Relaxed structures: P63mc CdS(0001)B on C2/c Bi2Se3O10(100)

8 cells of CdS(0001)B on 2 of Bi2Se3O10(100), with [11-20] along [001]; the film is strained by +3.2% and −3.2% in the plane and −0.1% along its normal. The learned potential PET-MAD placed the film on the substrate, for up to three pairs of terminations. DFT then relaxed up to 6 Å on each side of the interface, with the rest of the substrate held and the rest of the film rigid, and the same atoms of each slab alone.

The interface (24 Bi, 56 Cd, 120 O, 56 S and 36 Se atoms), relaxed in r2SCAN+rVV10:
292
Lattice="0 8.0286 0 -14.8337 0 0 0 0 60.48" pbc="T T F"
O -12.103 4.581 7.629
O -4.686 4.581 7.629
O -10.008 6.294 8.152
O -2.591 6.294 8.152
Se -10.785 4.921 8.486
Se -3.368 4.921 8.486
O -9.779 3.587 8.7
O -2.362 3.587 8.7
O -8.781 1.399 9.918
O -1.364 1.399 9.918
Se -14.413 3.93 10.041
Se -6.996 3.93 10.041
Se -8.218 7.856 10.082
Se -0.801 7.856 10.082
O -11.251 4.991 10.165
O -3.834 4.991 10.165
O -14.043 5.569 10.297
O -6.626 5.569 10.297
Bi -10.189 2.897 10.881
Bi -2.772 2.897 10.881
O -13.271 3.025 10.922
O -5.854 3.025 10.922
Bi -12.301 6.809 10.984
Bi -4.884 6.809 10.984
O -9.388 7.113 11.094
O -1.971 7.113 11.094
O -14.353 0.028 11.287
O -6.937 0.028 11.287
O -8.277 3.883 11.256
O -0.86 3.883 11.256
O -11.957 0.779 12.55
O -4.54 0.779 12.55
O -10.316 4.747 12.729
O -2.9 4.747 12.729
O -9.436 1.629 12.798
O -2.019 1.629 12.798
O -12.781 5.735 12.773
O -5.364 5.735 12.773
Bi -13.88 1.98 12.869
Bi -6.463 1.98 12.869
Bi -8.545 6.097 12.935
Bi -1.128 6.097 12.935
O -12.129 3.248 13.549
O -4.712 3.248 13.549
Se -10.63 0.907 13.738
Se -3.213 0.907 13.738
O -10.244 7.267 13.738
O -2.827 7.267 13.738
Se -11.681 4.854 13.787
Se -4.264 4.854 13.787
O -14.746 3.872 14.207
O -7.329 3.872 14.207
O -7.504 7.886 14.207
O -0.087 7.886 14.207
O -13.108 1.313 15.32
O -5.691 1.313 15.32
O -9.143 5.327 15.32
O -1.726 5.327 15.32
Se -8.253 3.958 15.579
Se -0.836 3.958 15.579
Se -13.998 7.972 15.579
Se -6.581 7.972 15.579
O -9.143 2.588 15.838
O -1.726 2.588 15.838
O -13.108 6.603 15.838
O -5.691 6.603 15.838
O -7.504 0.029 16.952
O -0.087 0.029 16.952
O -14.746 4.043 16.952
O -7.329 4.043 16.952
O -10.188 0.603 17.424
O -2.772 0.603 17.424
Se -11.679 2.959 17.368
Se -4.262 2.959 17.368
O -12.062 4.617 17.424
O -4.645 4.617 17.424
Se -10.572 6.973 17.368
Se -3.155 6.973 17.368
Bi -8.496 1.843 18.233
Bi -1.079 1.843 18.233
Bi -13.754 5.857 18.233
Bi -6.337 5.857 18.233
O -12.877 2.198 18.328
O -5.461 2.198 18.328
O -9.373 6.212 18.328
O -1.956 6.212 18.328
O -10.399 3.033 18.582
O -2.982 3.033 18.582
O -11.851 7.047 18.582
O -4.435 7.047 18.582
O -8.143 3.907 19.843
O -0.726 3.907 19.843
O -14.107 7.921 19.843
O -6.691 7.921 19.843
O -9.169 0.728 20.097
O -1.752 0.728 20.097
O -13.082 4.742 20.097
O -5.665 4.742 20.097
Bi -12.205 1.083 20.193
Bi -4.788 1.083 20.193
Bi -10.046 5.097 20.193
Bi -2.629 5.097 20.193
O -13.897 2.323 21.001
O -6.48 2.323 21.001
O -8.354 6.337 21.001
O -0.937 6.337 21.001
Se -14.28 3.981 21.058
Se -6.863 3.981 21.058
Se -7.971 7.996 21.058
Se -0.554 7.996 21.058
O -11.213 2.897 21.474
O -3.796 2.897 21.474
O -11.038 6.911 21.474
O -3.621 6.911 21.474
O -12.851 0.337 22.588
O -5.434 0.337 22.588
O -9.399 4.352 22.588
O -1.982 4.352 22.588
Se -10.289 2.982 22.846
Se -2.872 2.982 22.846
Se -11.961 6.997 22.846
Se -4.545 6.997 22.846
O -9.399 1.613 23.105
O -1.982 1.613 23.105
O -12.851 5.627 23.105
O -5.434 5.627 23.105
O -11.213 3.068 24.219
O -3.796 3.068 24.219
O -11.038 7.082 24.219
O -3.621 7.082 24.219
Se -14.237 2.153 24.638
O -0.871 7.717 24.578
Se -6.748 2.087 24.699
Se -7.85 6.073 24.694
Se -0.421 6.067 24.659
O -8.266 7.732 24.664
O -13.823 3.745 25.037
O -6.392 3.725 25.017
Bi -2.55 0.837 25.418
Bi -9.949 0.837 25.504
O -13.223 1.195 25.618
O -8.218 2.243 25.619
O -0.835 2.247 25.634
Bi -12.01 5.005 25.586
Bi -4.648 5.017 25.575
O -9.065 5.338 25.61
O -1.645 5.364 25.597
O -5.751 1.254 25.794
O -13.976 6.21 25.881
O -6.559 6.189 25.914
O -2.848 3.176 27.097
O -10.11 3.046 27.178
O -11.523 6.825 27.182
O -3.981 6.954 27.155
Bi -8.108 3.975 27.338
O -9.1 7.77 27.343
O -1.563 7.952 27.272
Bi -0.833 4.038 27.365
Bi -13.68 0.231 27.529
O -12.489 3.969 27.543
O -5.229 4.029 27.599
Bi -6.205 0.308 27.785
O -11.804 1.361 28.031
O -7.529 1.941 28.173
O -14.514 2.14 28.154
O -4.435 1.531 28.305
Se -2.712 7.161 28.285
Se -11.388 2.983 28.382
Se -4.002 3.177 28.424
Se -10.292 7.102 28.363
O -9.617 5.524 28.617
O -2.068 5.635 28.553
O -1.376 3.12 29.642
O -7.854 3.652 29.815
O -0.102 0.45 29.856
O -9.451 1.403 29.907
Se -0.028 2.171 29.921
Se -7.916 1.93 30.01
O -6.673 0.778 30.132
O -13.469 2.919 30.371
Cd -9.456 4.87 30.752
Cd -1.721 7.697 31.123
S -11.653 0.038 31.992
S -4.264 4.032 31.955
S -3.985 7.927 32.138
S -0.604 1.937 32.341
S -11.323 4.219 32.259
S -7.979 6.172 32.316
S -7.895 2.171 32.373
S -0.501 5.942 32.378
Cd -6.465 0.094 32.807
Cd -13.812 3.943 32.764
Cd -10.45 1.962 32.987
Cd -6.488 4.265 33.046
Cd -3.152 2.13 33.073
Cd -13.866 7.932 33.098
Cd -2.984 5.736 33.21
Cd -10.388 6.401 33.317
S -6.463 0.034 35.441
S -13.879 4.029 35.426
S -10.19 2.026 35.539
S -13.893 0.028 35.615
S -2.78 2.041 35.568
S -6.476 4.049 35.577
S -2.776 6.043 35.666
S -10.185 6.058 35.741
Cd -11.494 0.029 36.399
Cd -4.077 0.029 36.399
Cd -7.785 2.036 36.399
Cd -0.368 2.036 36.399
Cd -11.494 4.043 36.399
Cd -4.077 4.043 36.399
Cd -7.785 6.05 36.399
Cd -0.368 6.05 36.399
S -11.534 0.029 38.939
S -4.117 0.029 38.939
S -7.826 2.037 38.939
S -0.409 2.037 38.939
S -11.534 4.044 38.939
S -4.117 4.044 38.939
S -7.826 6.051 38.939
S -0.409 6.051 38.939
Cd -13.941 0.029 39.778
Cd -6.524 0.029 39.778
Cd -10.233 2.037 39.778
Cd -2.816 2.037 39.778
Cd -13.941 4.044 39.778
Cd -6.524 4.044 39.778
Cd -10.233 6.051 39.778
Cd -2.816 6.051 39.778
S -13.9 0.029 42.319
S -6.483 0.029 42.319
S -10.192 2.036 42.319
S -2.775 2.036 42.319
S -13.9 4.043 42.319
S -6.483 4.043 42.319
S -10.192 6.05 42.319
S -2.775 6.05 42.319
Cd -11.494 0.029 43.156
Cd -4.077 0.029 43.156
Cd -7.785 2.036 43.156
Cd -0.368 2.036 43.156
Cd -11.494 4.043 43.156
Cd -4.077 4.043 43.156
Cd -7.785 6.05 43.156
Cd -0.368 6.05 43.156
S -11.534 0.029 45.696
S -4.117 0.029 45.696
S -7.826 2.037 45.696
S -0.409 2.037 45.696
S -11.534 4.044 45.696
S -4.117 4.044 45.696
S -7.826 6.051 45.696
S -0.409 6.051 45.696
Cd -13.941 0.029 46.535
Cd -6.524 0.029 46.535
Cd -10.233 2.037 46.535
Cd -2.816 2.037 46.535
Cd -13.941 4.044 46.535
Cd -6.524 4.044 46.535
Cd -10.233 6.051 46.535
Cd -2.816 6.051 46.535
S -10.148 2.039 49.021
S -2.731 6.054 49.021
S -13.858 0.018 49.081
S -6.437 0.049 49.082
S -2.772 2.037 49.086
S -6.441 4.032 49.081
S -13.854 4.063 49.082
S -10.189 6.052 49.086
Cd -0.349 2.042 49.841
Cd -7.766 6.056 49.841
Cd -7.805 2.037 49.949
Cd -0.389 6.051 49.949
Cd -11.438 0.089 49.951
Cd -11.435 3.984 49.964
Cd -4.021 4.103 49.951
Cd -4.018 7.998 49.964
S -0.375 2.044 52.422
S -7.792 6.059 52.422
S -11.404 0.245 52.473
Cd -6.406 0.18 52.527
S -7.977 2.047 52.472
Cd -2.927 2.048 52.533
S -11.407 3.85 52.485
Cd -6.402 3.911 52.52
Cd -13.822 4.194 52.527
S -3.987 4.259 52.473
Cd -10.344 6.062 52.533
S -0.56 6.061 52.472
Cd -13.819 7.925 52.52
S -3.99 7.864 52.485

The strained slab of P63mc CdS(0001)B alone (56 Cd and 56 S atoms), relaxed in r2SCAN+rVV10:
112
Lattice="0 8.0286 0 -14.8337 0 0 0 0 34.56" pbc="T T F"
Cd -1.761 0.123 6.587
Cd -9.178 4.138 6.585
S -11.691 0.123 7.414
S -4.274 4.137 7.414
S -4.09 0.122 7.539
S -11.507 4.137 7.539
S -0.584 2.086 7.589
S -8.001 2.175 7.589
S -8 6.101 7.588
S -0.584 6.188 7.589
Cd -6.589 0.124 8.234
Cd -14.006 4.138 8.234
Cd -13.925 0.123 8.5
Cd -10.471 1.949 8.537
Cd -3.055 2.311 8.537
Cd -6.508 4.137 8.5
Cd -3.054 5.963 8.537
Cd -10.471 6.325 8.536
S -6.563 0.125 10.825
S -13.979 4.139 10.825
S -13.979 0.125 11.019
S -10.277 2.128 11.028
S -2.86 2.136 11.028
S -6.562 4.139 11.019
S -2.86 6.143 11.028
S -10.277 6.15 11.027
Cd -11.582 0.125 11.796
Cd -4.165 0.125 11.796
Cd -7.874 2.132 11.796
Cd -0.457 2.132 11.796
Cd -11.582 4.139 11.796
Cd -4.165 4.139 11.796
Cd -7.874 6.146 11.796
Cd -0.457 6.146 11.796
S -11.623 0.126 14.336
S -4.206 0.126 14.336
S -7.914 2.133 14.336
S -0.497 2.133 14.336
S -11.623 4.14 14.336
S -4.206 4.14 14.336
S -7.914 6.147 14.336
S -0.497 6.147 14.336
Cd -14.03 0.126 15.175
Cd -6.613 0.126 15.175
Cd -10.321 2.133 15.175
Cd -2.904 2.133 15.175
Cd -14.03 4.14 15.175
Cd -6.613 4.14 15.175
Cd -10.321 6.147 15.175
Cd -2.904 6.147 15.175
S -13.989 0.125 17.716
S -6.572 0.125 17.716
S -10.28 2.132 17.716
S -2.863 2.132 17.716
S -13.989 4.139 17.716
S -6.572 4.139 17.716
S -10.28 6.147 17.716
S -2.863 6.147 17.716
Cd -11.582 0.125 18.553
Cd -4.165 0.125 18.553
Cd -7.874 2.132 18.553
Cd -0.457 2.132 18.553
Cd -11.582 4.139 18.553
Cd -4.165 4.139 18.553
Cd -7.874 6.146 18.553
Cd -0.457 6.146 18.553
S -11.623 0.126 21.093
S -4.206 0.126 21.093
S -7.914 2.133 21.093
S -0.497 2.133 21.093
S -11.623 4.14 21.093
S -4.206 4.14 21.093
S -7.914 6.147 21.093
S -0.497 6.147 21.093
Cd -14.03 0.126 21.932
Cd -6.613 0.126 21.932
Cd -10.321 2.133 21.932
Cd -2.904 2.133 21.932
Cd -14.03 4.14 21.932
Cd -6.613 4.14 21.932
Cd -10.321 6.147 21.932
Cd -2.904 6.147 21.932
S -10.237 2.135 24.419
S -2.82 6.15 24.419
S -13.947 0.114 24.479
S -6.525 0.145 24.48
S -2.861 2.134 24.484
S -6.53 4.129 24.479
S -13.942 4.16 24.48
S -10.277 6.148 24.484
Cd -0.438 2.138 25.238
Cd -7.855 6.152 25.238
Cd -11.526 0.185 25.349
Cd -7.894 2.133 25.347
Cd -4.109 4.2 25.349
Cd -0.477 6.147 25.347
Cd -4.107 0.066 25.361
Cd -11.524 4.08 25.361
S -0.463 2.141 27.819
S -7.88 6.155 27.819
S -11.493 0.341 27.87
Cd -6.494 0.276 27.924
S -8.066 2.143 27.87
Cd -3.015 2.144 27.93
S -11.496 3.946 27.882
Cd -6.49 4.007 27.918
Cd -13.911 4.29 27.924
S -4.076 4.356 27.87
Cd -10.432 6.159 27.93
S -0.649 6.157 27.87
Cd -13.907 8.022 27.918
S -4.079 7.96 27.882

The interface (24 Bi, 56 Cd, 120 O, 56 S and 36 Se atoms), relaxed in r2SCAN+rVV10:
292
Lattice="0 8.0286 0 -14.8337 0 0 0 0 60.48" pbc="T T F"
O -12.103 4.581 6.864
O -4.686 4.581 6.864
O -10.008 6.294 7.387
O -2.591 6.294 7.387
Se -10.785 4.921 7.721
Se -3.368 4.921 7.721
O -9.779 3.587 7.935
O -2.362 3.587 7.935
O -8.781 1.399 9.152
O -1.364 1.399 9.152
Se -14.413 3.93 9.276
Se -6.996 3.93 9.276
Se -8.218 7.856 9.316
Se -0.801 7.856 9.316
O -11.251 4.991 9.4
O -3.834 4.991 9.4
O -14.043 5.569 9.531
O -6.626 5.569 9.531
Bi -10.189 2.897 10.116
Bi -2.772 2.897 10.116
O -13.271 3.025 10.157
O -5.854 3.025 10.157
Bi -12.301 6.809 10.218
Bi -4.884 6.809 10.218
O -9.388 7.113 10.328
O -1.971 7.113 10.328
O -14.353 0.028 10.522
O -6.937 0.028 10.522
O -8.277 3.883 10.491
O -0.86 3.883 10.491
O -11.957 0.779 11.785
O -4.54 0.779 11.785
O -9.436 1.629 12.032
O -2.019 1.629 12.032
O -10.316 4.747 11.963
O -2.9 4.747 11.963
O -12.781 5.735 12.008
O -5.364 5.735 12.008
Bi -13.88 1.98 12.103
Bi -6.463 1.98 12.103
Bi -8.545 6.097 12.169
Bi -1.128 6.097 12.169
O -12.129 3.248 12.784
O -4.712 3.248 12.784
Se -10.63 0.907 12.973
Se -3.213 0.907 12.973
Se -11.681 4.854 13.021
Se -4.264 4.854 13.021
O -10.244 7.267 12.973
O -2.827 7.267 12.973
O -14.746 3.872 13.441
O -7.329 3.872 13.441
O -7.504 7.886 13.441
O -0.087 7.886 13.441
O -13.108 1.313 14.555
O -5.691 1.313 14.555
O -9.143 5.327 14.555
O -1.726 5.327 14.555
Se -8.253 3.958 14.814
Se -0.836 3.958 14.814
Se -13.998 7.972 14.814
Se -6.581 7.972 14.814
O -9.143 2.588 15.073
O -1.726 2.588 15.073
O -13.108 6.603 15.073
O -5.691 6.603 15.073
O -7.504 0.029 16.186
O -0.087 0.029 16.186
O -14.746 4.043 16.186
O -7.329 4.043 16.186
Se -11.679 2.959 16.603
Se -4.262 2.959 16.603
Se -10.572 6.973 16.603
Se -3.155 6.973 16.603
O -10.188 0.603 16.659
O -2.772 0.603 16.659
O -12.062 4.617 16.659
O -4.645 4.617 16.659
Bi -8.496 1.843 17.467
Bi -1.079 1.843 17.467
Bi -13.754 5.857 17.467
Bi -6.337 5.857 17.467
O -12.877 2.198 17.563
O -5.461 2.198 17.563
O -9.373 6.212 17.563
O -1.956 6.212 17.563
O -10.399 3.033 17.817
O -2.982 3.033 17.817
O -11.851 7.047 17.817
O -4.435 7.047 17.817
O -8.143 3.907 19.078
O -0.726 3.907 19.078
O -14.107 7.921 19.078
O -6.691 7.921 19.078
O -9.169 0.728 19.332
O -1.752 0.728 19.332
O -13.082 4.742 19.332
O -5.665 4.742 19.332
Bi -12.205 1.083 19.428
Bi -4.788 1.083 19.428
Bi -10.046 5.097 19.428
Bi -2.629 5.097 19.428
O -13.897 2.323 20.236
O -6.48 2.323 20.236
O -8.354 6.337 20.236
O -0.937 6.337 20.236
Se -14.28 3.981 20.292
Se -6.863 3.981 20.292
Se -7.971 7.996 20.292
Se -0.554 7.996 20.292
O -11.213 2.897 20.709
O -3.796 2.897 20.709
O -11.038 6.911 20.709
O -3.621 6.911 20.709
O -12.851 0.337 21.822
O -5.434 0.337 21.822
O -9.399 4.352 21.822
O -1.982 4.352 21.822
Se -10.289 2.982 22.081
Se -2.872 2.982 22.081
Se -11.961 6.997 22.081
Se -4.545 6.997 22.081
O -9.399 1.613 22.34
O -1.982 1.613 22.34
O -12.851 5.627 22.34
O -5.434 5.627 22.34
O -11.213 3.068 23.453
O -3.796 3.068 23.453
O -11.038 7.082 23.453
O -3.621 7.082 23.453
Se -8.024 6.043 23.792
Se -14.291 1.941 23.882
Se -6.938 1.927 23.879
O -8.408 7.685 23.897
O -13.845 3.573 23.956
O -6.509 3.572 23.99
Se -0.516 5.929 23.958
O -0.946 7.571 24.058
O -9.287 5.264 24.642
Bi -10.126 0.856 24.719
O -13.016 1.103 24.677
Bi -2.615 0.845 24.811
O -5.836 1.033 24.823
Bi -12.157 4.801 24.764
Bi -4.841 4.843 24.765
O -1.583 5.017 24.916
O -8.221 2.045 25.092
O -6.834 6.022 25.094
O -14.028 6.069 25.131
O -0.593 1.94 25.219
O -10.514 3.205 26.126
O -2.382 7.329 26.33
O -5.222 3.407 26.425
Bi -8.505 4.153 26.441
Bi -13.641 0.016 26.532
O -11.819 6.828 26.456
O -9.378 7.838 26.593
O -2.672 2.596 26.667
O -12.936 3.765 26.689
O -4.899 6.503 26.679
Bi -6.438 0.102 26.773
Bi -1 4.126 26.936
O -4.488 1 27.121
O -11.942 1.346 27.178
O -2.907 5.072 27.378
Se -4.178 2.654 27.55
Se -11.642 2.984 27.492
O -9.871 5.464 27.565
Se -3.385 6.72 27.57
Se -10.472 7.032 27.631
O -0.106 6.033 28.054
O -8.99 2.659 28.251
O -6.513 1.783 28.596
O -7.08 4.396 28.812
O -1.589 0.118 28.899
O -13.731 0.007 29.13
Se -7.614 2.883 29.15
Se -0.327 7.197 29.239
S -0.348 3.158 30.035
S -7.79 7.216 30.152
S -3.949 5.101 30.321
S -11.467 5.289 30.327
S -11.171 1.285 30.356
S -4.031 1.125 30.484
O -7.851 2.738 30.777
O -0.503 6.586 30.766
Cd -13.527 1.507 31.032
Cd -6.304 5.419 31.012
Cd -2.665 3.098 31.212
Cd -13.76 4.891 31.23
Cd -10.115 7.225 31.275
Cd -6.337 0.834 31.356
Cd -10.327 3.342 31.375
Cd -2.963 7.113 31.373
S -13.781 1.103 33.567
S -6.37 5.108 33.587
S -13.782 5.088 33.745
S -6.365 1.084 33.843
S -2.617 3.124 33.76
S -10.048 3.162 33.842
S -2.625 7.106 33.847
S -10.056 7.163 33.8
Cd -11.413 1.135 34.555
Cd -3.925 1.126 34.569
Cd -7.625 3.142 34.577
Cd -0.23 3.062 34.585
Cd -3.999 5.089 34.561
Cd -11.386 5.176 34.585
Cd -7.651 7.06 34.589
Cd -0.197 7.137 34.56
S -11.434 1.109 37.108
S -4.017 1.109 37.108
S -7.725 3.116 37.108
S -0.308 3.116 37.108
S -11.434 5.123 37.108
S -4.017 5.123 37.108
S -7.725 7.13 37.108
S -0.308 7.13 37.108
Cd -13.84 1.108 37.945
Cd -6.423 1.108 37.945
Cd -10.132 3.115 37.945
Cd -2.715 3.115 37.945
Cd -13.84 5.123 37.945
Cd -6.423 5.123 37.945
Cd -10.132 7.13 37.945
Cd -2.715 7.13 37.945
S -13.8 1.109 40.485
S -6.383 1.109 40.485
S -10.091 3.116 40.485
S -2.674 3.116 40.485
S -13.8 5.123 40.485
S -6.383 5.123 40.485
S -10.091 7.13 40.485
S -2.674 7.13 40.485
Cd -11.393 1.109 41.324
Cd -3.976 1.109 41.324
Cd -7.684 3.116 41.324
Cd -0.268 3.116 41.324
Cd -11.393 5.123 41.324
Cd -3.976 5.123 41.324
Cd -7.684 7.131 41.324
Cd -0.268 7.131 41.324
S -11.434 1.109 43.865
S -4.017 1.109 43.865
S -7.725 3.116 43.865
S -0.308 3.116 43.865
S -11.434 5.123 43.865
S -4.017 5.123 43.865
S -7.725 7.13 43.865
S -0.308 7.13 43.865
Cd -13.84 1.108 44.702
Cd -6.423 1.108 44.702
Cd -10.132 3.115 44.702
Cd -2.715 3.115 44.702
Cd -13.84 5.123 44.702
Cd -6.423 5.123 44.702
Cd -10.132 7.13 44.702
Cd -2.715 7.13 44.702
S -13.8 1.109 47.242
S -6.383 1.109 47.242
S -10.091 3.116 47.242
S -2.674 3.116 47.242
S -13.8 5.123 47.242
S -6.383 5.123 47.242
S -10.091 7.13 47.242
S -2.674 7.13 47.242
Cd -3.969 1.109 47.934
Cd -11.386 5.123 47.934
Cd -7.711 3.129 48.043
Cd -0.295 3.1 48.045
Cd -7.712 7.115 48.045
Cd -0.294 7.143 48.043
Cd -11.341 1.108 48.24
Cd -3.924 5.123 48.24
S -4.161 1.111 50.389
S -11.577 5.126 50.389
S -0.42 3.055 50.602
S -7.838 3.186 50.598
S -7.837 7.07 50.602
S -0.421 7.2 50.598
Cd -6.543 1.115 50.687
Cd -13.96 5.13 50.687
S -11.241 1.113 50.894
S -3.824 5.128 50.894
Cd -13.732 1.113 50.972
Cd -6.315 5.127 50.972
Cd -2.813 2.83 51.779
Cd -10.226 3.412 51.785
Cd -10.23 6.845 51.779
Cd -2.809 7.426 51.785
S -2.303 1.114 53.456
S -9.719 5.128 53.456

The strained slab of P63mc CdS(0001)B alone (56 Cd and 56 S atoms), relaxed in r2SCAN+rVV10:
112
Lattice="0 8.0286 0 -14.8337 0 0 0 0 38.4" pbc="T T F"
S -11.419 0.951 7.576
S -4.005 1.108 7.576
S -0.359 3.033 7.635
S -4.003 4.963 7.576
S -11.422 5.123 7.576
S -7.776 7.047 7.635
Cd -6.2 0.656 8.568
Cd -13.614 1.399 8.569
Cd -10.677 3.037 8.609
Cd -2.721 3.035 8.589
Cd -13.617 4.671 8.569
Cd -6.197 5.412 8.569
Cd -10.138 7.05 8.589
Cd -3.26 7.05 8.608
S -13.784 1.018 11.074
S -6.368 1.041 11.073
S -10.071 3.038 11.06
S -2.651 3.037 11.138
S -6.367 5.032 11.074
S -13.785 5.055 11.073
S -10.068 7.052 11.138
S -2.654 7.052 11.06
Cd -11.374 1.022 11.925
Cd -3.959 1.039 11.925
Cd -7.676 3.037 11.926
Cd -0.251 3.036 11.92
Cd -3.957 5.036 11.925
Cd -11.375 5.053 11.925
Cd -7.668 7.051 11.92
Cd -0.259 7.051 11.926
S -11.438 1.031 14.455
S -4.021 1.031 14.455
S -7.73 3.038 14.455
S -0.313 3.038 14.455
S -11.438 5.045 14.455
S -4.021 5.045 14.455
S -7.73 7.052 14.455
S -0.313 7.052 14.455
Cd -13.844 1.03 15.293
Cd -6.428 1.03 15.293
Cd -10.136 3.038 15.293
Cd -2.719 3.038 15.293
Cd -13.844 5.045 15.293
Cd -6.428 5.045 15.293
Cd -10.136 7.052 15.293
Cd -2.719 7.052 15.293
S -13.804 1.031 17.832
S -6.387 1.031 17.832
S -10.095 3.038 17.832
S -2.679 3.038 17.832
S -13.804 5.046 17.832
S -6.387 5.046 17.832
S -10.095 7.053 17.832
S -2.679 7.053 17.832
Cd -11.397 1.031 18.671
Cd -3.98 1.031 18.671
Cd -7.689 3.039 18.671
Cd -0.272 3.039 18.671
Cd -11.397 5.046 18.671
Cd -3.98 5.046 18.671
Cd -7.689 7.053 18.671
Cd -0.272 7.053 18.671
S -11.438 1.031 21.212
S -4.021 1.031 21.212
S -7.73 3.038 21.212
S -0.313 3.038 21.212
S -11.438 5.045 21.212
S -4.021 5.045 21.212
S -7.73 7.052 21.212
S -0.313 7.052 21.212
Cd -13.844 1.03 22.049
Cd -6.428 1.03 22.049
Cd -10.136 3.038 22.049
Cd -2.719 3.038 22.049
Cd -13.844 5.045 22.049
Cd -6.428 5.045 22.049
Cd -10.136 7.052 22.049
Cd -2.719 7.052 22.049
S -13.804 1.031 24.59
S -6.387 1.031 24.59
S -10.095 3.038 24.59
S -2.679 3.038 24.59
S -13.804 5.046 24.59
S -6.387 5.046 24.59
S -10.095 7.053 24.59
S -2.679 7.053 24.59
Cd -3.973 1.031 25.282
Cd -11.39 5.045 25.282
Cd -0.3 3.022 25.393
Cd -7.715 3.051 25.39
Cd -7.716 7.037 25.393
Cd -0.299 7.065 25.39
Cd -11.345 1.031 25.588
Cd -3.929 5.045 25.588
S -4.165 1.033 27.737
S -11.582 5.048 27.737
S -0.424 2.978 27.95
S -7.842 3.108 27.945
S -7.841 6.992 27.95
S -0.425 7.122 27.945
Cd -6.548 1.038 28.035
Cd -13.964 5.052 28.035
S -11.245 1.036 28.241
S -3.828 5.05 28.241
Cd -13.736 1.035 28.32
Cd -6.319 5.05 28.32
Cd -2.817 2.753 29.127
Cd -10.23 3.334 29.133
Cd -10.234 6.767 29.127
Cd -2.813 7.348 29.133
S -2.307 1.036 30.804
S -9.724 5.05 30.804
